Relaxed structures: AuIn2 with Fe on 2 of 7 Au sites and Zn on 4 of 14 In sites

The cell and atoms relaxed within their starting symmetry. The learned potential PET-MAD chose the sites of any additives.

The crystal (Au5Fe2In10Zn4), relaxed in r2SCAN:
{"group": "P-1", "cell": {"a": 7.743, "b": 7.777, "c": 7.787, "alpha": 99.4, "beta": 99.23, "gamma": 99.67}, "sites": [["Au", "1f", 0.5, 0, 0.5], ["Au", "2i", 0.0806, 0.3011, 0.6245], ["Au", "2i", 0.3561, 0.4355, 0.2347], ["Fe", "2i", 0.2117, 0.8583, 0.9303], ["In", "2i", 0.106, 0.1796, 0.9721], ["In", "2i", 0.1743, 0.9628, 0.6195], ["In", "2i", 0.2416, 0.7513, 0.2468], ["In", "2i", 0.3175, 0.5443, 0.8903], ["In", "2i", 0.4638, 0.1053, 0.1716], ["Zn", "2i", 0.0229, 0.3827, 0.307], ["Zn", "2i", 0.3974, 0.321, 0.5329]]}
